Relaxed structures from a DFT study of SiMe3(NEt2) adsorbed on amorphous SiO2 with 4.1 Si-CH3 per nm²

They can include metastable forms and reference structures, such as a clean host or a free molecule. Learned potentials proposed many of the starting structures, and made any amorphous part.

A slab (C13H43NO54Si30), relaxed in r2SCAN+rVV10 with the first 34 atoms held:
141
Lattice="12.0481 0 0 -0.1842 12.0409 0 0 0 32" pbc="T T F"
H 6.495 8.504 5
H 1.397 2.37 5.221
H 5.891 4.253 5.189
H 11.44 11.547 5.236
O 0.269 11.591 5.618
O 0.771 2.226 5.933
O 8.161 3.645 6.092
H 10.633 4.226 6.212
Si 6.606 3.958 6.436
Si 6.571 8.685 6.449
Si 0.771 0.764 6.654
O 7.192 10.182 6.744
H 2.94 4.14 6.884
Si 9.444 3.98 7.027
O 5.941 2.668 7.147
O 7.549 7.546 7.092
O 5.076 8.57 7.086
O 2.237 0.405 7.21
O 6.488 5.182 7.481
O 9.145 0.083 7.704
O 11.695 0.874 7.784
O 9.067 5.368 7.81
O 3.884 10.753 7.875
O 9.703 2.679 7.951
Si 7.654 6.183 7.968
Si 7.948 10.878 8
Si 3.326 0.06 8.346
Si 10.2 1.178 8.301
Si 4.285 9.267 8.312
O 8.806 9.659 8.647
O 2.967 8.441 8.835
O 6.863 11.426 9.101
O 5.329 9.28 9.562
O 2.308 11.819 9.685
Si 2.991 4.301 8.335
O 2.968 5.894 8.491
O 4.467 1.166 8.659
Si 5.355 2.52 8.666
O 4.363 3.747 8.985
O 1.775 3.607 9.159
O 7.328 6.454 9.527
Si 2.843 7.034 9.599
O 6.51 2.626 9.815
O 10.335 1.083 9.901
Si 9.23 9.485 10.202
O 1.416 6.833 10.35
O 10.713 10.037 10.441
O 11.702 3.271 10.58
O 4.145 7.028 10.581
Si 1.272 3.333 10.677
O 9.044 7.973 10.71
Si 7.11 11.453 10.71
O 9.015 3.139 10.822
Si 10.437 2.329 10.936
Si 4.98 8.398 10.915
Si 7.568 2.405 11.026
Si 7.703 7.092 10.961
Si 2.034 0.315 11.136
O 7.925 0.839 11.057
O 8.213 10.358 11.091
O 1.964 1.951 11.219
O 0.355 11.834 11.373
O 6.423 7.962 11.512
O 1.655 4.598 11.656
O 5.894 11.215 11.747
Si 1.182 6.159 11.815
O 3.966 9.252 11.842
Si 11.461 10.595 11.759
O 8.064 6.001 12.074
O 0.32 9.337 12.221
O 2.818 11.674 12.249
O 10.741 1.767 12.408
O 7.049 2.715 12.537
O 11.749 6.188 12.483
H 3.814 3.808 12.561
O 1.979 7.202 12.8
Si 3.396 10.311 12.933
O 10.411 11.189 12.861
H 10.4 4.305 13.183
H 8.874 3.51 13.254
Si 1.183 8.544 13.339
Si 6.014 11.178 13.408
Si 10.31 0.647 13.5
C 4.119 3.61 13.589
Si 8.598 5.884 13.62
H 4.335 2.545 13.685
C 9.467 4.261 13.745
H 7.134 9.068 13.696
H 8.339 10.343 13.711
O 8.748 0.965 13.827
H 5.045 4.159 13.761
O 6.211 0.659 13.938
Si 7.343 1.807 13.897
O 2.277 9.592 13.865
O 4.588 10.634 13.945
Si 11.335 6.653 14.032
O 9.754 7.009 13.966
C 7.338 10.082 14.043
H 2.134 3.451 14.399
H 2.767 5.079 14.402
O 0.113 8.018 14.427
H 6.38 5.449 14.516
C 3.045 4.033 14.583
H 6.757 7.165 14.607
C 7.169 6.164 14.745
H 0.314 0.717 14.848
H 2.54 1.143 14.846
H 9.692 3.945 14.761
H 11.931 4.396 14.893
C 11.292 0.807 15.04
H 7.31 10.082 15.135
C 11.836 5.4 15.3
H 11.111 1.771 15.518
C 7.135 2.73 15.474
H 4.072 0.728 15.587
H 6.08 2.996 15.591
H 7.735 3.624 15.6
H 0.753 5.683 15.721
H 11.018 0.024 15.751
C 3.035 0.99 15.808
H 4.867 5.408 15.84
H 7.437 6.054 15.798
N 3.458 3.873 15.976
H 11.121 5.365 16.125
H 2.692 6.596 16.106
H 2.567 0.126 16.287
H 7.386 2.034 16.281
C 4.132 5.024 16.555
H 0.505 2.967 16.788
Si 2.951 2.504 16.902
C 3.214 6.174 16.968
H 4.706 4.694 17.425
H 3.793 6.983 17.42
C 1.209 2.699 17.578
H 2.467 5.839 17.691
H 0.848 1.779 18.047
H 5.145 2.227 18.052
H 1.172 3.494 18.328
C 4.1 2.294 18.363
H 3.851 1.369 18.89
H 4.013 3.109 19.086

A slab (C13H43NO54Si30), relaxed in r2SCAN+rVV10 with the first 34 atoms held:
141
Lattice="12.0481 0 0 -0.1842 12.0409 0 0 0 32" pbc="T T F"
H 6.495 8.504 5
H 1.397 2.37 5.221
H 5.891 4.253 5.189
H 11.44 11.547 5.236
O 0.269 11.591 5.618
O 0.771 2.226 5.933
O 8.161 3.645 6.092
H 10.633 4.226 6.212
Si 6.606 3.958 6.436
Si 6.571 8.685 6.449
Si 0.771 0.764 6.654
O 7.192 10.182 6.744
H 2.94 4.14 6.884
Si 9.444 3.98 7.027
O 5.941 2.668 7.147
O 7.549 7.546 7.092
O 5.076 8.57 7.086
O 2.237 0.405 7.21
O 6.488 5.182 7.481
O 9.145 0.083 7.704
O 11.695 0.874 7.784
O 9.067 5.368 7.81
O 3.884 10.753 7.875
O 9.703 2.679 7.951
Si 7.654 6.183 7.968
Si 7.948 10.878 8
Si 3.326 0.06 8.346
Si 10.2 1.178 8.301
Si 4.285 9.267 8.312
O 8.806 9.659 8.647
O 2.967 8.441 8.835
O 6.863 11.426 9.101
O 5.329 9.28 9.562
O 2.308 11.819 9.685
Si 2.994 4.301 8.335
O 2.977 5.894 8.485
O 4.469 1.165 8.659
Si 5.356 2.52 8.664
O 4.365 3.746 8.986
O 1.777 3.611 9.161
O 7.337 6.449 9.532
Si 2.845 7.032 9.594
O 6.521 2.631 9.801
O 10.343 1.086 9.902
Si 9.225 9.488 10.205
O 1.417 6.827 10.341
O 10.705 10.047 10.448
O 11.715 3.266 10.594
O 4.146 7.027 10.58
Si 1.285 3.333 10.682
O 9.046 7.975 10.714
Si 7.108 11.461 10.71
O 9.028 3.143 10.821
Si 10.446 2.327 10.943
Si 4.985 8.395 10.914
O 7.935 0.846 11.042
Si 7.579 2.412 11.011
Si 7.707 7.091 10.966
Si 2.033 0.315 11.134
O 8.201 10.356 11.093
O 1.98 1.951 11.218
O 0.35 11.846 11.377
O 6.426 7.963 11.51
O 1.666 4.598 11.66
Si 1.188 6.159 11.809
Si 11.456 10.606 11.764
O 5.89 11.247 11.751
O 3.986 9.244 11.857
O 8.055 6.015 12.099
O 0.318 9.35 12.224
O 2.821 11.655 12.225
O 10.741 1.768 12.421
O 7.044 2.732 12.512
H 4.108 4.721 12.531
O 11.756 6.189 12.478
O 1.982 7.212 12.785
Si 3.401 10.31 12.93
O 10.404 11.197 12.867
H 4.173 3.08 13.178
H 10.391 4.332 13.165
H 8.876 3.521 13.258
Si 1.186 8.55 13.333
C 4.295 4.134 13.433
Si 5.998 11.223 13.413
Si 10.281 0.651 13.506
Si 8.601 5.9 13.642
H 5.335 4.284 13.712
C 9.47 4.274 13.746
H 7.096 9.113 13.712
H 8.321 10.367 13.71
O 8.712 0.97 13.795
O 6.173 0.707 13.938
Si 7.325 1.838 13.882
O 2.283 9.593 13.864
Si 11.351 6.654 14.029
O 9.773 7.013 13.973
O 4.577 10.666 13.95
C 7.32 10.125 14.051
H 1.969 1.868 14.179
H 3.622 1.253 14.303
H 2.329 4.301 14.273
O 0.125 8.02 14.425
C 3.357 4.549 14.561
H 6.363 5.601 14.65
H 3.378 5.639 14.658
H 6.899 7.276 14.719
H 9.717 3.951 14.754
C 7.225 6.24 14.823
C 2.697 1.417 14.857
H 11.939 4.391 14.898
H 0.194 0.56 14.987
C 11.183 0.786 15.097
H 7.298 10.133 15.144
H 2.327 0.43 15.152
C 11.882 5.405 15.29
C 7.147 2.788 15.444
H 11.089 1.785 15.527
H 7.759 3.677 15.542
H 6.097 3.073 15.565
H 0.823 5.682 15.659
H 10.762 0.073 15.81
N 3.686 3.96 15.864
H 7.555 6.103 15.856
H 11.205 5.4 16.148
H 7.397 2.111 16.265
Si 3.046 2.433 16.379
H 5.082 5.426 16.416
H 2.85 6.568 16.562
H 5.12 1.14 16.792
C 4.221 4.897 16.844
H 0.736 3.224 16.924
C 4.297 1.499 17.413
C 1.492 2.613 17.422
C 3.221 5.928 17.366
H 1.048 1.636 17.634
H 4.615 4.323 17.689
H 2.364 5.44 17.834
H 3.815 0.625 17.859
H 3.693 6.58 18.106
H 4.719 2.087 18.231
H 1.715 3.085 18.383

A slab (C13H43NO54Si30), relaxed in r2SCAN+rVV10 with the first 34 atoms held:
141
Lattice="12.0481 0 0 -0.1842 12.0409 0 0 0 32" pbc="T T F"
H 6.495 8.504 5
H 1.397 2.37 5.221
H 5.891 4.253 5.189
H 11.44 11.547 5.236
O 0.269 11.591 5.618
O 0.771 2.226 5.933
O 8.161 3.645 6.092
H 10.633 4.226 6.212
Si 6.606 3.958 6.436
Si 6.571 8.685 6.449
Si 0.771 0.764 6.654
O 7.192 10.182 6.744
H 2.94 4.14 6.884
Si 9.444 3.98 7.027
O 5.941 2.668 7.147
O 7.549 7.546 7.092
O 5.076 8.57 7.086
O 2.237 0.405 7.21
O 6.488 5.182 7.481
O 9.145 0.083 7.704
O 11.695 0.874 7.784
O 9.067 5.368 7.81
O 3.884 10.753 7.875
O 9.703 2.679 7.951
Si 7.654 6.183 7.968
Si 7.948 10.878 8
Si 3.326 0.06 8.346
Si 10.2 1.178 8.301
Si 4.285 9.267 8.312
O 8.806 9.659 8.647
O 2.967 8.441 8.835
O 6.863 11.426 9.101
O 5.329 9.28 9.562
O 2.308 11.819 9.685
Si 2.994 4.301 8.334
O 2.975 5.894 8.486
O 4.468 1.166 8.658
Si 5.355 2.519 8.666
O 4.365 3.746 8.986
O 1.777 3.607 9.157
O 7.329 6.45 9.531
Si 2.844 7.032 9.595
O 6.512 2.624 9.813
O 10.335 1.081 9.901
Si 9.227 9.478 10.203
O 1.417 6.825 10.343
O 10.712 10.028 10.443
O 11.706 3.268 10.576
O 4.144 7.03 10.579
Si 1.276 3.331 10.675
O 9.036 7.968 10.715
Si 7.11 11.451 10.71
O 9.017 3.136 10.82
Si 10.44 2.328 10.935
Si 4.975 8.401 10.915
Si 7.57 2.404 11.023
Si 7.692 7.091 10.968
Si 2.032 0.315 11.135
O 7.923 0.838 11.06
O 8.214 10.357 11.091
O 1.968 1.95 11.219
O 0.352 11.835 11.367
O 6.416 7.971 11.513
O 1.661 4.593 11.654
O 5.894 11.21 11.745
Si 1.192 6.157 11.812
O 3.962 9.255 11.841
Si 11.462 10.593 11.757
O 8.023 6.011 12.102
O 0.327 9.341 12.218
O 2.814 11.675 12.249
O 10.748 1.766 12.407
O 7.05 2.717 12.533
H 3.957 4.897 12.522
O 11.762 6.184 12.482
O 1.989 7.211 12.786
Si 3.396 10.316 12.934
O 10.414 11.188 12.861
H 10.406 4.317 13.144
H 8.867 3.542 13.217
Si 1.192 8.546 13.333
Si 6.016 11.179 13.405
Si 10.32 0.646 13.501
H 5.184 4.238 13.592
C 4.305 4.882 13.554
Si 8.61 5.9 13.63
C 9.48 4.274 13.716
H 7.121 9.062 13.721
H 8.336 10.328 13.705
O 8.76 0.967 13.83
H 4.601 5.902 13.806
O 6.22 0.662 13.926
Si 7.354 1.807 13.891
O 9.762 7.045 13.919
O 2.281 9.595 13.867
O 4.588 10.642 13.945
Si 11.333 6.664 14.021
C 7.336 10.081 14.047
H 2.846 3.411 14.082
H 2.356 5.054 14.43
O 0.128 8.015 14.423
C 3.209 4.362 14.477
H 9.71 3.93 14.721
H 6.767 7.12 14.702
H 0.326 0.656 14.845
H 2.462 1.372 14.756
H 6.546 5.379 14.848
H 11.959 4.423 14.893
C 7.284 6.174 14.876
C 11.309 0.801 15.038
H 7.316 10.1 15.14
H 4.147 1.106 15.177
C 11.781 5.413 15.31
H 11.176 1.782 15.497
C 7.142 2.732 15.463
H 6.116 3.112 15.527
C 3.153 1.272 15.596
H 7.828 3.553 15.642
H 11.002 0.046 15.765
H 0.644 5.735 15.812
H 2.67 6.81 15.806
N 3.641 4.148 15.856
H 7.716 6.209 15.88
H 4.946 5.781 16.036
H 2.869 0.367 16.141
H 11.003 5.325 16.072
H 7.267 2.001 16.267
C 4.093 5.342 16.562
Si 3.121 2.747 16.741
H 0.651 3.112 16.71
C 3.044 6.434 16.761
H 2.196 6.069 17.345
H 3.48 7.283 17.293
C 1.4 2.909 17.477
H 4.476 5.031 17.538
H 5.338 2.469 17.861
H 1.107 1.989 17.991
C 4.292 2.461 18.174
H 1.353 3.724 18.204
H 4.084 1.483 18.616
H 4.171 3.202 18.968

A slab (C13H43NO54Si30), relaxed in r2SCAN+rVV10 with the first 34 atoms held:
141
Lattice="12.0481 0 0 -0.1842 12.0409 0 0 0 32" pbc="T T F"
H 6.495 8.504 5
H 1.397 2.37 5.221
H 5.891 4.253 5.189
H 11.44 11.547 5.236
O 0.269 11.591 5.618
O 0.771 2.226 5.933
O 8.161 3.645 6.092
H 10.633 4.226 6.212
Si 6.606 3.958 6.436
Si 6.571 8.685 6.449
Si 0.771 0.764 6.654
O 7.192 10.182 6.744
H 2.94 4.14 6.884
Si 9.444 3.98 7.027
O 5.941 2.668 7.147
O 7.549 7.546 7.092
O 5.076 8.57 7.086
O 2.237 0.405 7.21
O 6.488 5.182 7.481
O 9.145 0.083 7.704
O 11.695 0.874 7.784
O 9.067 5.368 7.81
O 3.884 10.753 7.875
O 9.703 2.679 7.951
Si 7.654 6.183 7.968
Si 7.948 10.878 8
Si 3.326 0.06 8.346
Si 10.2 1.178 8.301
Si 4.285 9.267 8.312
O 8.806 9.659 8.647
O 2.967 8.441 8.835
O 6.863 11.426 9.101
O 5.329 9.28 9.562
O 2.308 11.819 9.685
Si 2.995 4.305 8.335
O 2.986 5.9 8.475
O 4.469 1.165 8.659
Si 5.355 2.52 8.665
O 4.365 3.746 8.984
O 1.779 3.631 9.177
O 7.332 6.457 9.526
Si 2.853 7.029 9.593
O 6.516 2.631 9.806
O 10.334 1.085 9.902
Si 9.226 9.489 10.204
O 1.429 6.814 10.344
O 10.707 10.049 10.441
O 11.714 3.266 10.592
O 4.155 7.024 10.575
Si 1.286 3.337 10.695
O 9.048 7.977 10.715
Si 7.104 11.457 10.711
O 9.021 3.14 10.824
Si 10.443 2.329 10.938
Si 4.988 8.392 10.915
Si 7.57 2.413 11.02
Si 7.711 7.088 10.961
Si 2.03 0.317 11.133
O 7.915 0.845 11.061
O 8.207 10.361 11.093
O 1.983 1.952 11.217
O 0.342 11.858 11.365
O 6.431 7.958 11.513
O 1.661 4.593 11.691
O 5.885 11.218 11.746
Si 1.178 6.155 11.811
Si 11.459 10.611 11.754
O 3.978 9.234 11.856
O 8.075 5.986 12.062
O 0.335 9.362 12.202
O 2.803 11.647 12.234
O 10.737 1.766 12.411
O 11.726 6.206 12.442
O 7.038 2.737 12.525
O 1.958 7.202 12.804
Si 3.389 10.298 12.93
O 10.412 11.193 12.867
H 10.406 4.311 13.168
H 8.923 3.448 13.282
Si 1.167 8.55 13.33
Si 5.993 11.199 13.407
Si 10.298 0.65 13.503
Si 8.576 5.841 13.616
C 9.484 4.239 13.746
H 8.313 10.346 13.703
O 8.731 0.966 13.814
H 7.094 9.085 13.751
O 6.188 0.687 13.919
Si 7.332 1.822 13.881
O 2.272 9.582 13.87
O 4.566 10.659 13.948
Si 11.324 6.65 14
O 9.733 6.96 13.995
C 7.315 10.108 14.059
H 3.808 1.964 14.34
O 0.066 8.038 14.394
H 6.326 5.383 14.468
H 2.509 0.804 14.561
H 6.702 7.1 14.552
H 2.174 2.528 14.716
C 7.112 6.1 14.708
H 9.739 3.957 14.765
H -0.059 4.387 14.831
H 0.281 0.672 14.875
C 2.913 1.75 14.929
C 11.264 0.818 15.053
H 3.824 4.843 15.07
C 11.952 5.403 15.221
H 7.303 10.145 15.151
H 11.129 1.806 15.498
C 7.143 2.752 15.454
H 0.918 5.699 15.492
H 6.098 3.049 15.585
H 7.769 3.629 15.575
H 10.944 0.073 15.786
H 7.357 6.002 15.767
H 3.168 6.231 15.954
C 3.75 5.311 16.054
H 11.358 5.398 16.138
H 7.381 2.055 16.262
H 4.755 5.593 16.371
H 5.528 0.527 16.546
H 2.126 4.054 16.695
H 4.045 11.394 16.681
Si 3.306 1.624 16.753
C 4.594 0.309 17.065
C 3.117 4.351 17.056
H 1.338 0.195 17.296
N 3.921 3.155 17.283
H 0.949 1.894 17.546
C 1.735 1.144 17.665
H 2.938 4.874 18.005
H 4.806 0.183 18.13
H 5.724 2.541 18.122
H 5.458 4.268 18.15
C 4.957 3.301 18.291
H 1.924 1.031 18.736
C 4.454 3.193 19.73
H 4.043 2.199 19.918
H 3.668 3.923 19.932
H 5.264 3.368 20.442
